Relaxed structures from a DFT study of Si on Ga's site next to interstitial O in InGaZnO4 (P2/m)

They can include metastable forms and reference structures, such as a clean host or a free molecule. Learned potentials proposed many of the starting structures, and made any amorphous part.

A periodic cell (Ga23In24O97SiZn24, charge +2, net moment 1 μB), relaxed in HSE06:
169
Lattice="-9.4983 3.2922 -8.6329 -2.0037 -9.8765 8.6329 -7.7547 6.5843 8.6329" pbc="T T T"
O -11.526 5.069 -5.517
O -8.631 3.242 -5.312
In -10.614 -0.108 -4.635
In -10.619 3.406 -4.646
In -7.492 1.643 -4.497
O -12.37 3.33 -3.366
O -6.653 0.033 -3.334
O -9.611 -1.564 -3.221
O -10.278 1.65 -3.248
O -9.113 1.644 -2.692
Zn -12.401 0.04 -1.379
Zn -12.401 3.263 -1.377
Ga -9.53 -1.597 -1.279
Zn -6.685 0.004 -1.342
Ga -3.806 1.652 -1.259
Zn -6.67 3.285 -1.336
Ga -9.526 4.883 -1.278
Zn -12.436 6.569 -1.32
Ga -15.304 8.244 -1.259
O -10.442 -3.238 -1.08
O -4.732 0.017 -1.076
O -7.706 -1.614 -0.954
O -10.3 0.211 -1.004
O -13.431 1.652 -0.968
O -10.302 3.075 -1.003
O -13.429 4.9 -0.949
Si -9.459 1.644 -0.791
O -7.789 1.643 -0.782
O -9.562 -4.913 0.927
O -9.552 -1.61 0.901
O -3.835 -1.642 0.876
O -9.512 1.644 0.949
O -3.817 1.653 0.891
O -15.274 4.937 0.928
O -9.539 4.889 0.892
O -12.523 -3.254 0.994
O -6.818 -3.279 1.049
O -12.502 0.02 1.013
O -12.505 3.291 1.022
O -12.524 6.568 1.011
O -15.28 8.24 0.984
O -6.785 -0.004 1.071
O -1.059 0.03 1.133
O -6.772 3.285 1.058
Ga -7.716 -4.936 1.243
Ga -13.431 -1.62 1.241
Ga -1.981 -1.639 1.158
Ga -13.434 4.932 1.248
Zn -10.563 -6.572 1.274
Zn -10.56 -3.27 1.338
Zn -4.833 -3.294 1.32
Ga -7.711 -1.64 1.272
Zn -4.803 0.005 1.346
Ga -13.427 1.654 1.258
Zn -16.304 6.586 1.273
Zn -10.584 -0.045 1.442
Ga -7.611 1.644 1.38
Zn -10.584 3.335 1.438
O -2.045 -1.647 3.097
O -13.366 8.218 3.148
O -7.729 -4.958 3.193
O -13.44 -1.615 3.185
O -7.728 -1.64 3.21
O -13.44 1.657 3.197
O -13.452 4.939 3.196
O -7.716 4.925 3.192
O -10.618 -3.306 3.33
O -4.867 -3.296 3.306
O -4.87 0.016 3.33
O -7.717 1.647 3.254
O -16.375 3.322 3.317
O -4.874 3.316 3.316
O -16.386 6.633 3.314
O -10.59 6.554 3.298
O -10.596 0.008 3.372
O -10.6 3.267 3.367
In -6.737 -6.581 4.319
In -9.65 -4.959 4.341
In -3.915 -4.961 4.32
In -12.516 -3.265 4.341
In -6.771 -3.301 4.304
In -15.379 -1.625 4.304
In -3.903 -1.646 4.328
In -15.386 1.659 4.308
In -3.919 1.682 4.337
In -9.623 4.936 4.339
In -15.398 4.956 4.332
In -12.474 6.567 4.325
In -9.634 -1.663 4.367
In -12.515 0.008 4.354
In -6.757 -0.011 4.367
In -9.638 1.639 4.419
In -12.519 3.295 4.356
In -6.755 3.311 4.351
O -8.658 -6.632 5.306
O -2.914 -6.598 5.316
O -14.416 -3.267 5.325
O -8.659 -3.322 5.332
O -2.872 -3.324 5.265
O -14.422 0.016 5.324
O -14.43 3.308 5.324
O -5.789 -8.235 5.432
O -11.615 -5.018 5.414
O -5.815 -4.936 5.438
O -5.804 -1.661 5.447
O -8.652 -0.015 5.364
O -17.315 1.643 5.442
O -8.648 3.304 5.356
O -11.564 -1.655 5.457
O -11.572 1.645 5.472
O -5.817 1.662 5.463
O -11.545 4.936 5.46
Zn -2.933 -6.555 7.303
Zn -8.683 -3.309 7.322
Zn -14.455 0.008 7.313
Zn -14.461 3.296 7.317
Zn -8.686 3.294 7.326
Zn -8.688 6.6 7.272
Ga -5.786 -4.924 7.388
Ga -11.562 -1.677 7.405
Ga -5.787 -1.646 7.399
Zn -8.684 -0.025 7.351
Ga -11.585 1.636 7.414
Ga -5.784 1.64 7.408
Ga -17.313 1.672 7.387
Ga -11.581 4.941 7.405
O -6.713 -6.573 7.566
O -12.45 -3.355 7.568
O -6.705 -3.286 7.603
O -18.224 0.01 7.621
O -12.475 -0.029 7.584
O -6.695 -0.003 7.591
O -12.488 3.292 7.574
O -6.704 3.302 7.623
O -3.956 -8.225 7.711
O -9.703 -4.977 7.674
O -3.933 -4.889 7.666
O -15.472 -1.653 7.713
O -9.718 -1.676 7.701
O -15.478 1.655 7.707
O -9.719 1.65 7.709
O -9.707 4.956 7.734
O -5.767 -4.937 9.542
O -11.552 -1.67 9.549
O -11.578 1.641 9.522
O -5.761 -1.641 9.556
O -8.781 -0.03 9.627
O -8.793 -3.321 9.665
O -14.549 0.013 9.654
O -8.809 3.274 9.733
Ga -3.971 -8.179 9.79
Ga -15.427 -1.649 9.822
Ga -9.726 1.604 9.792
Ga -9.701 -4.954 9.888
Zn -12.555 -3.321 9.942
Zn -6.801 -3.29 9.935
Ga -9.703 -1.669 9.861
Zn -12.576 -0.015 9.941
Zn -6.791 -6.567 9.965
Zn -6.804 -0.005 9.958
O -9.776 1.532 11.742
O -9.702 -1.656 11.805
O -6.856 -3.277 11.926
O -12.614 -0.011 11.927
In -8.755 -3.29 12.923
In -11.629 -1.654 12.917
In -8.768 -0.021 12.972
O -10.649 -3.288 13.944
O -7.814 -4.917 14.078

A periodic cell (Ga23In24O97SiZn24, charge +1), relaxed in HSE06:
169
Lattice="-9.4983 3.2922 -8.6329 -2.0037 -9.8765 8.6329 -7.7547 6.5843 8.6329" pbc="T T T"
O -11.495 5.016 -5.489
O -8.611 3.254 -5.301
In -10.594 -0.068 -4.514
In -10.596 3.364 -4.512
In -7.541 1.644 -4.381
O -6.623 0.004 -3.319
O -10.237 1.647 -3.335
O -12.436 3.339 -3.335
O -9.595 -1.597 -3.205
O -9.009 1.645 -2.644
Zn -12.397 0.042 -1.372
Zn -12.4 3.26 -1.364
Ga -9.531 -1.592 -1.271
Zn -6.68 0.003 -1.335
Ga -3.797 1.651 -1.258
Zn -6.665 3.288 -1.329
Ga -9.526 4.88 -1.267
Zn -12.436 6.571 -1.323
Ga -15.302 8.242 -1.244
O -10.445 -3.242 -1.064
O -4.721 0.018 -1.067
O -10.317 0.197 -1.015
O -10.317 3.093 -1.015
O -7.703 -1.618 -0.946
O -13.443 1.648 -0.944
Si -9.431 1.646 -0.933
O -13.435 4.909 -0.935
O -7.742 1.646 -0.754
O -9.56 -4.921 0.928
O -9.551 -1.611 0.901
O -3.835 -1.648 0.866
O -9.51 1.645 0.881
O -3.802 1.647 0.911
O -15.281 4.941 0.93
O -9.539 4.893 0.898
O -15.287 8.24 0.947
O -12.527 -3.268 1.016
O -6.817 -3.285 1.04
O -12.505 0.016 1.021
O -12.507 3.29 1.021
O -12.53 6.576 1.028
O -6.782 -0.012 1.079
O -1.046 0.016 1.079
O -6.766 3.297 1.076
Ga -7.715 -4.938 1.244
Ga -13.431 -1.626 1.235
Ga -1.982 -1.642 1.179
Ga -13.433 1.652 1.242
Ga -13.437 4.932 1.24
Zn -10.562 -6.578 1.312
Zn -10.558 -3.271 1.33
Zn -4.833 -3.294 1.32
Ga -7.709 -1.642 1.265
Zn -4.802 0 1.34
Ga -7.628 1.646 1.339
Zn -16.304 6.59 1.309
Zn -10.568 -0.013 1.399
Zn -10.569 3.304 1.398
O -2.074 -1.645 3.096
O -7.723 -4.95 3.19
O -13.443 -1.624 3.183
O -7.73 -1.646 3.205
O -7.725 1.65 3.23
O -13.443 1.655 3.188
O -13.449 4.933 3.188
O -7.715 4.935 3.197
O -13.411 8.221 3.17
O -10.613 -3.301 3.323
O -4.882 -3.296 3.3
O -10.595 0.01 3.346
O -4.881 0.012 3.32
O -16.37 3.316 3.314
O -10.597 3.269 3.344
O -4.868 3.312 3.318
O -16.365 6.623 3.325
O -10.59 6.561 3.298
In -6.741 -6.584 4.309
In -9.645 -4.958 4.337
In -3.914 -4.956 4.311
In -12.514 -3.276 4.329
In -6.771 -3.301 4.312
In -15.379 -1.629 4.311
In -3.904 -1.646 4.325
In -12.512 0.005 4.333
In -6.762 -0.008 4.347
In -15.385 1.659 4.306
In -3.916 1.672 4.328
In -12.515 3.293 4.339
In -6.757 3.308 4.342
In -9.625 4.936 4.337
In -15.392 4.955 4.327
In -12.48 6.571 4.312
In -9.636 -1.659 4.35
In -9.637 1.641 4.398
O -8.628 -6.602 5.324
O -2.912 -6.595 5.315
O -14.411 -3.271 5.322
O -8.662 -3.315 5.332
O -2.938 -3.335 5.291
O -14.414 0.015 5.32
O -14.424 3.304 5.319
O -8.651 3.3 5.35
O -5.789 -8.234 5.431
O -11.597 -4.983 5.433
O -5.817 -4.942 5.442
O -5.816 -1.656 5.447
O -8.655 -0.013 5.352
O -17.313 1.651 5.442
O -11.564 -1.651 5.451
O -11.57 1.641 5.46
O -5.826 1.659 5.456
O -11.547 4.932 5.45
Zn -2.933 -6.56 7.302
Zn -8.686 -3.307 7.32
Zn -14.454 0.004 7.309
Zn -8.688 -0.018 7.342
Zn -14.461 3.295 7.312
Zn -8.685 3.294 7.331
Zn -8.688 6.595 7.297
Ga -5.784 -4.927 7.387
Ga -11.561 -1.675 7.399
Ga -5.794 -1.645 7.394
Ga -11.578 1.636 7.406
Ga -5.788 1.644 7.402
Ga -17.314 1.67 7.389
Ga -11.576 4.938 7.399
O -6.703 -6.577 7.585
O -12.452 -3.349 7.581
O -6.706 -3.289 7.6
O -18.218 0.013 7.602
O -12.474 -0.025 7.589
O -6.701 0 7.595
O -12.486 3.286 7.568
O -6.704 3.298 7.607
O -3.955 -8.219 7.708
O -9.7 -4.971 7.691
O -3.933 -4.898 7.688
O -15.464 -1.653 7.708
O -9.718 -1.669 7.701
O -9.72 1.646 7.704
O -15.475 1.651 7.705
O -9.713 4.949 7.72
O -11.568 1.644 9.533
O -5.771 -4.933 9.552
O -11.55 -1.667 9.552
O -5.774 -1.642 9.562
O -8.788 -0.019 9.642
O -8.794 -3.31 9.669
O -14.551 0.008 9.666
O -8.799 3.282 9.697
Ga -3.958 -8.201 9.822
Ga -15.441 -1.649 9.849
Ga -9.718 1.624 9.82
Ga -9.7 -4.949 9.889
Zn -12.557 -3.319 9.94
Zn -6.805 -3.29 9.944
Ga -9.704 -1.661 9.868
Zn -12.573 -0.013 9.938
Zn -6.787 -6.572 9.963
Zn -6.808 0.001 9.956
O -9.702 -1.652 11.812
O -9.751 1.578 11.768
O -6.859 -3.281 11.934
O -12.612 -0.012 11.926
In -8.756 -3.288 12.942
In -11.629 -1.654 12.929
In -8.766 -0.01 12.964
O -10.654 -3.289 13.953
O -7.811 -4.923 14.08

A periodic cell (Ga23In24O97SiZn24, charge -1), relaxed in HSE06:
169
Lattice="-9.4983 3.2922 -8.6329 -2.0037 -9.8765 8.6329 -7.7547 6.5843 8.6329" pbc="T T T"
O -8.629 3.29 -5.352
O -11.426 5.033 -5.4
In -10.484 -0.036 -4.295
In -7.636 1.64 -4.325
In -10.498 3.314 -4.332
O -6.671 0.008 -3.279
O -12.384 3.269 -3.348
O -9.548 -1.659 -3.168
O -9.567 1.648 -3.202
Zn -12.444 -0.004 -1.32
Zn -6.645 -0.015 -1.28
Zn -12.427 3.291 -1.332
Zn -6.712 3.317 -1.325
Ga -9.543 4.934 -1.251
Zn -12.417 6.569 -1.312
Ga -9.546 -1.653 -1.218
Ga -9.544 1.652 -1.246
Ga -3.816 1.666 -1.166
Ga -15.262 8.224 -1.214
O -10.458 3.291 -1.069
O -10.458 -3.304 -1.009
O -10.455 0.003 -1.042
O -7.698 -1.661 -0.919
O -4.657 -0.071 -0.881
O -7.699 1.643 -0.921
O -13.466 1.657 -0.941
O -13.455 4.927 -0.921
O -0.575 -0.971 0.692
O -3.407 -2.118 0.753
O -3.974 1.945 0.829
O -9.53 -1.649 0.927
O -9.539 1.659 0.936
O -9.555 4.933 0.924
O -15.316 4.969 0.908
O -15.171 8.166 0.932
O -9.54 -4.96 0.974
O -12.542 0.008 1.024
O -6.739 -0.006 1.032
O -12.583 -3.29 1.054
O -6.773 -3.302 1.081
O -12.527 3.296 1.055
O -6.852 3.335 1.05
O -12.488 6.561 1.065
Ga -7.671 -1.643 1.233
Ga -7.681 1.632 1.233
Ga -13.451 1.657 1.229
Ga -13.469 4.942 1.234
Zn -10.479 -6.666 1.297
Ga -7.692 -4.95 1.257
Zn -4.787 -3.383 1.302
Zn -10.577 -3.31 1.313
Ga -13.467 -1.629 1.251
Zn -10.554 0.002 1.31
Zn -4.633 0.066 1.294
Zn -16.404 6.655 1.283
Si -1.933 -1.592 1.41
Zn -10.548 3.301 1.402
O -2.624 -0.044 1.501
O -1.884 -1.749 3.126
O -7.684 -4.962 3.206
O -13.468 -1.622 3.195
O -7.696 -1.641 3.178
O -13.457 1.641 3.172
O -7.682 1.631 3.169
O -13.495 4.943 3.165
O -13.42 8.23 3.231
O -10.602 -3.28 3.298
O -4.829 -3.287 3.291
O -10.606 0.002 3.294
O -4.859 -0.008 3.29
O -16.375 3.305 3.3
O -4.857 3.316 3.342
O -7.726 4.946 3.259
O -16.358 6.583 3.301
O -10.587 3.334 3.381
O -10.581 6.537 3.425
In -9.631 -4.935 4.285
In -3.874 -4.945 4.34
In -12.495 -3.266 4.34
In -6.75 -3.287 4.279
In -9.621 -1.645 4.296
In -3.888 -1.648 4.303
In -12.504 0.005 4.317
In -6.749 0.007 4.301
In -9.624 1.639 4.299
In -15.39 1.651 4.287
In -3.874 1.65 4.313
In -12.528 3.284 4.288
In -6.753 3.292 4.329
In -15.383 4.942 4.308
In -12.526 6.575 4.329
In -6.749 -6.592 4.42
In -15.382 -1.635 4.364
In -9.664 4.928 4.659
O -8.696 -6.589 5.304
O -14.407 -3.293 5.333
O -8.647 -3.292 5.299
O -2.896 -3.268 5.319
O -14.404 0.025 5.32
O -8.649 -0.016 5.31
O -8.593 3.176 5.332
O -14.435 3.281 5.296
O -2.906 -6.584 5.379
O -11.543 -4.945 5.426
O -5.785 -4.885 5.426
O -11.539 -1.641 5.431
O -5.799 -1.641 5.426
O -11.559 1.629 5.43
O -5.778 1.634 5.448
O -17.283 1.671 5.435
O -11.77 4.918 5.438
O -5.805 -8.268 5.526
O -9.747 4.882 7.038
Zn -8.707 -3.288 7.289
Zn -14.438 -0.003 7.315
Zn -8.71 0.003 7.301
Zn -14.458 3.277 7.275
Zn -2.962 -6.636 7.37
O -6.744 -6.519 7.423
Ga -5.813 -4.902 7.381
Ga -11.556 -1.67 7.388
Ga -5.813 -1.625 7.372
Ga -11.569 1.602 7.379
Ga -17.282 1.652 7.372
Ga -5.81 1.657 7.402
Zn -8.704 3.284 7.369
Ga -11.544 4.843 7.402
Zn -8.65 6.475 7.439
O -12.452 -3.307 7.547
O -6.731 -3.257 7.579
O -18.118 0.013 7.56
O -12.467 -0.042 7.561
O -6.728 0.01 7.579
O -12.519 3.215 7.572
O -6.72 3.3 7.603
O -9.719 -4.918 7.678
O -3.969 -4.943 7.698
O -15.414 -1.662 7.672
O -9.72 -1.647 7.713
O -15.453 1.645 7.733
O -9.734 1.633 7.712
O -3.943 -8.312 7.842
O -5.81 -4.868 9.539
O -11.559 -1.696 9.589
O -5.797 -1.614 9.561
O -11.574 1.529 9.577
O -8.816 -3.292 9.704
O -14.526 -0.014 9.684
O -8.812 0.004 9.686
O -8.912 3.302 9.735
Ga -4.16 -8.161 9.914
Ga -15.382 -1.673 9.917
Ga -9.716 -1.64 9.898
Zn -6.831 0.035 9.95
Ga -9.748 1.645 9.896
Zn -6.934 -6.397 10.018
Ga -9.748 -4.913 9.97
Zn -6.836 -3.238 9.959
Zn -12.575 -0.069 10.023
Zn -12.54 -3.334 10.082
O -9.714 -1.636 11.839
O -6.867 -3.295 11.948
O -9.725 1.619 11.86
O -12.62 -0.034 12.011
In -8.758 -3.295 12.976
In -11.626 -1.664 13.015
In -8.768 -0.011 12.965
O -10.589 -3.216 14.023
O -7.796 -4.946 14.094

A periodic cell (Ga23In24O97SiZn24, charge +2, net moment 1 μB), relaxed in DD-r2SCAN (24.7% exact exchange):
169
Lattice="-9.4467 3.2725 -8.5453 -1.9887 -9.8174 8.5453 -7.7065 6.545 8.5453" pbc="T T T"
O -11.464 5.044 -5.463
O -8.582 3.221 -5.261
In -10.555 -0.11 -4.59
In -10.56 3.385 -4.605
In -7.45 1.631 -4.456
O -6.616 0.032 -3.296
O -12.297 3.311 -3.327
O -9.558 -1.554 -3.186
O -10.214 1.641 -3.224
O -9.052 1.634 -2.675
Zn -12.32 0.038 -1.354
Zn -12.32 3.244 -1.353
Ga -9.478 -1.588 -1.26
Zn -6.644 0.005 -1.319
Zn -6.629 3.26 -1.313
Ga -9.475 4.851 -1.261
Zn -12.363 6.53 -1.298
Ga -3.785 1.64 -1.24
Ga -15.217 8.193 -1.24
O -10.381 -3.221 -1.067
O -4.704 0.015 -1.06
O -10.238 0.21 -0.997
O -13.352 1.641 -0.96
O -10.24 3.054 -0.996
O -7.663 -1.605 -0.944
O -13.353 4.869 -0.939
Si -9.402 1.633 -0.782
O -7.743 1.632 -0.773
O -9.505 -4.884 0.919
O -9.496 -1.599 0.889
O -3.812 -1.635 0.869
O -9.454 1.632 0.946
O -3.794 1.641 0.883
O -15.183 4.906 0.922
O -9.483 4.855 0.88
O -6.778 -3.262 1.035
O -12.449 -3.235 0.98
O -12.423 0.02 0.995
O -12.427 3.27 1.005
O -6.732 3.264 1.043
O -12.45 6.527 0.997
O -15.188 8.189 0.98
Ga -1.969 -1.631 1.145
O -6.745 -0.005 1.056
O -1.055 0.029 1.126
Ga -7.669 -4.909 1.225
Ga -13.348 -1.609 1.22
Ga -13.344 1.644 1.235
Ga -13.352 4.9 1.228
Zn -10.503 -6.534 1.257
Zn -10.498 -3.25 1.317
Zn -4.806 -3.277 1.302
Ga -7.664 -1.631 1.25
Zn -4.775 0.003 1.326
Zn -16.21 6.544 1.256
Zn -10.52 -0.043 1.424
Ga -7.563 1.632 1.364
Zn -10.52 3.311 1.42
O -13.358 -1.605 3.147
O -2.035 -1.64 3.066
O -13.282 8.166 3.115
O -7.683 -4.931 3.159
O -7.682 -1.631 3.174
O -13.358 1.646 3.159
O -7.67 1.636 3.223
O -13.371 4.907 3.161
O -7.67 4.893 3.155
O -10.555 -3.288 3.293
O -4.836 -3.277 3.272
O -10.531 0.007 3.338
O -4.84 0.014 3.295
O -10.536 3.245 3.334
O -16.28 3.301 3.281
O -4.845 3.295 3.279
O -10.526 6.511 3.261
O -16.29 6.591 3.277
In -6.695 -6.544 4.278
In -9.592 -4.932 4.298
In -3.89 -4.933 4.279
In -6.73 -3.283 4.259
In -12.443 -3.247 4.297
In -9.576 -1.655 4.325
In -15.288 -1.616 4.258
In -3.877 -1.638 4.291
In -12.441 0.007 4.311
In -6.715 -0.013 4.324
In -15.295 1.648 4.262
In -3.894 1.671 4.296
In -12.444 3.273 4.313
In -6.714 3.29 4.308
In -15.306 4.925 4.288
In -9.564 4.904 4.297
In -12.399 6.526 4.283
In -9.579 1.628 4.381
O -2.851 -3.307 5.218
O -8.606 -6.597 5.257
O -2.896 -6.562 5.268
O -8.606 -3.305 5.282
O -14.331 -3.246 5.275
O -14.336 0.015 5.273
O -8.598 -0.018 5.315
O -14.345 3.287 5.273
O -8.595 3.284 5.309
O -5.753 -8.188 5.381
O -11.549 -4.992 5.36
O -5.781 -4.907 5.387
O -5.769 -1.653 5.396
O -11.495 -1.646 5.405
O -17.212 1.63 5.391
O -11.505 1.634 5.421
O -5.782 1.651 5.413
O -11.476 4.904 5.408
Zn -2.912 -6.519 7.238
Zn -14.367 0.007 7.246
Zn -8.634 6.558 7.207
Ga -5.75 -4.895 7.319
Zn -8.628 -3.292 7.256
Ga -11.494 -1.669 7.335
Ga -5.75 -1.637 7.33
Zn -8.628 -0.027 7.285
Ga -11.518 1.624 7.345
Ga -5.749 1.629 7.34
Ga -17.212 1.659 7.319
Zn -14.374 3.275 7.252
Zn -8.631 3.272 7.263
Ga -11.512 4.91 7.335
O -6.669 -6.535 7.494
O -12.374 -3.337 7.494
O -6.663 -3.267 7.531
O -12.4 -0.031 7.511
O -6.652 -0.004 7.519
O -12.413 3.271 7.501
O -3.931 -8.178 7.633
O -9.646 -4.95 7.594
O -3.907 -4.86 7.589
O -9.661 -1.668 7.622
O -15.382 -1.644 7.634
O -18.116 0.007 7.55
O -15.387 1.643 7.629
O -9.662 1.638 7.628
O -6.662 3.281 7.552
O -9.648 4.925 7.655
O -5.727 -4.908 9.448
O -11.506 1.63 9.428
O -11.48 -1.662 9.455
O -5.72 -1.632 9.46
O -8.726 -0.032 9.527
O -8.739 -3.303 9.563
O -14.46 0.012 9.554
O -8.756 3.251 9.635
Ga -3.943 -8.129 9.689
Ga -15.329 -1.641 9.719
Ga -9.666 1.591 9.691
Ga -9.64 -4.927 9.779
Zn -12.479 -3.305 9.833
Zn -6.759 -3.271 9.825
Ga -9.641 -1.661 9.756
Zn -12.5 -0.018 9.834
Zn -6.748 -6.528 9.856
Zn -6.762 -0.006 9.85
O -9.717 1.516 11.622
O -9.64 -1.648 11.683
O -6.811 -3.259 11.8
O -12.536 -0.012 11.804
In -8.699 -3.272 12.79
In -11.556 -1.647 12.785
In -8.713 -0.024 12.843
O -10.581 -3.27 13.806
O -7.763 -4.888 13.938

A periodic cell (Ga23In24O97SiZn24, charge +1), relaxed in DD-r2SCAN (24.7% exact exchange):
169
Lattice="-9.4467 3.2725 -8.5453 -1.9887 -9.8174 8.5453 -7.7065 6.545 8.5453" pbc="T T T"
O -11.432 4.989 -5.437
O -8.563 3.234 -5.252
In -10.535 -0.07 -4.473
In -10.537 3.344 -4.473
In -7.501 1.632 -4.341
O -6.585 0.003 -3.282
O -10.179 1.636 -3.304
O -12.362 3.32 -3.298
O -9.542 -1.587 -3.171
O -8.951 1.635 -2.622
Ga -9.479 -1.583 -1.253
Zn -12.315 0.04 -1.349
Zn -6.639 0.004 -1.314
Zn -12.318 3.241 -1.342
Zn -6.623 3.265 -1.307
Ga -9.475 4.849 -1.25
Zn -12.363 6.532 -1.303
Ga -3.777 1.64 -1.24
Ga -15.215 8.192 -1.226
O -10.384 -3.224 -1.052
O -4.693 0.016 -1.053
O -10.254 0.196 -1.005
O -10.255 3.073 -1.005
O -7.66 -1.608 -0.937
O -13.363 1.638 -0.937
Si -9.373 1.635 -0.923
O -13.357 4.877 -0.926
O -7.694 1.636 -0.745
O -9.503 -4.892 0.918
O -9.494 -1.6 0.891
O -3.811 -1.64 0.858
O -9.45 1.635 0.878
O -3.778 1.636 0.902
O -15.188 4.911 0.922
O -9.482 4.86 0.888
O -15.195 8.19 0.939
O -6.777 -3.266 1.026
O -12.453 -3.249 1
O -12.426 0.016 1.004
O -12.429 3.269 1.004
O -12.456 6.535 1.013
O -6.741 -0.013 1.066
O -1.041 0.015 1.068
O -6.725 3.276 1.062
Ga -7.668 -4.909 1.225
Ga -13.348 -1.615 1.214
Ga -7.662 -1.633 1.244
Ga -1.969 -1.633 1.162
Ga -13.35 1.641 1.221
Ga -13.355 4.901 1.22
Zn -10.502 -6.539 1.29
Zn -10.497 -3.251 1.308
Zn -4.806 -3.276 1.299
Zn -4.774 -0.002 1.318
Ga -7.579 1.635 1.324
Zn -16.21 6.549 1.287
Zn -10.503 -0.011 1.381
Zn -10.505 3.28 1.38
O -13.361 -1.614 3.146
O -2.062 -1.637 3.062
O -13.33 8.17 3.134
O -7.677 -4.922 3.155
O -7.684 -1.637 3.169
O -13.361 1.644 3.15
O -7.678 1.639 3.199
O -13.368 4.901 3.151
O -7.669 4.904 3.161
O -10.549 -3.283 3.286
O -4.851 -3.277 3.264
O -10.53 0.01 3.312
O -4.85 0.011 3.283
O -10.533 3.247 3.311
O -16.274 3.296 3.276
O -4.839 3.292 3.279
O -10.526 6.519 3.26
O -16.269 6.581 3.286
In -6.7 -6.546 4.265
In -9.587 -4.93 4.294
In -3.889 -4.928 4.267
In -12.439 -3.257 4.284
In -6.73 -3.283 4.267
In -9.577 -1.651 4.308
In -15.288 -1.62 4.265
In -3.878 -1.638 4.285
In -12.437 0.004 4.289
In -6.719 -0.01 4.303
In -15.294 1.648 4.26
In -3.891 1.662 4.283
In -12.44 3.272 4.296
In -6.715 3.288 4.299
In -15.301 4.925 4.282
In -9.567 4.905 4.294
In -12.405 6.531 4.267
In -9.578 1.63 4.36
O -2.915 -3.318 5.24
O -8.575 -6.564 5.273
O -2.893 -6.557 5.264
O -14.326 -3.251 5.27
O -8.609 -3.297 5.281
O -14.329 0.015 5.268
O -8.6 -0.016 5.303
O -14.338 3.283 5.268
O -8.597 3.281 5.301
O -5.754 -8.186 5.378
O -11.53 -4.956 5.378
O -5.781 -4.914 5.389
O -11.495 -1.643 5.398
O -5.78 -1.648 5.395
O -17.21 1.639 5.389
O -11.503 1.63 5.408
O -5.789 1.649 5.404
O -11.479 4.902 5.397
Zn -2.911 -6.522 7.235
Zn -14.366 0.003 7.242
Zn -14.373 3.275 7.246
Zn -8.633 6.554 7.231
Ga -5.747 -4.898 7.317
Zn -8.63 -3.29 7.254
Ga -11.493 -1.667 7.329
Ga -5.756 -1.637 7.325
Zn -8.632 -0.02 7.275
Ga -11.51 1.625 7.336
Ga -5.752 1.633 7.332
Ga -17.212 1.658 7.319
Zn -8.63 3.273 7.267
Ga -11.508 4.907 7.327
O -6.659 -6.538 7.512
O -12.376 -3.331 7.506
O -6.663 -3.27 7.527
O -18.109 0.011 7.529
O -12.398 -0.027 7.515
O -6.657 -0.001 7.522
O -12.411 3.265 7.494
O -6.66 3.277 7.535
O -3.93 -8.171 7.628
O -9.642 -4.944 7.61
O -3.906 -4.868 7.609
O -9.66 -1.661 7.621
O -15.372 -1.644 7.628
O -15.384 1.64 7.625
O -9.663 1.634 7.622
O -9.655 4.918 7.639
O -11.496 1.632 9.437
O -5.73 -4.903 9.455
O -11.477 -1.659 9.456
O -5.733 -1.632 9.465
O -8.732 -0.02 9.54
O -8.739 -3.292 9.566
O -14.463 0.007 9.564
O -8.745 3.26 9.596
Ga -3.93 -8.151 9.717
Ga -15.344 -1.64 9.743
Ga -9.657 1.611 9.715
Ga -9.638 -4.921 9.781
Zn -12.48 -3.303 9.831
Zn -6.762 -3.271 9.834
Ga -9.642 -1.653 9.762
Zn -12.498 -0.015 9.828
Zn -6.765 0 9.846
Zn -6.744 -6.532 9.852
O -9.691 1.563 11.645
O -9.64 -1.644 11.688
O -6.814 -3.262 11.808
O -12.534 -0.014 11.801
In -8.7 -3.27 12.81
In -11.556 -1.645 12.796
In -8.71 -0.011 12.833
O -10.585 -3.27 13.815
O -7.759 -4.893 13.94
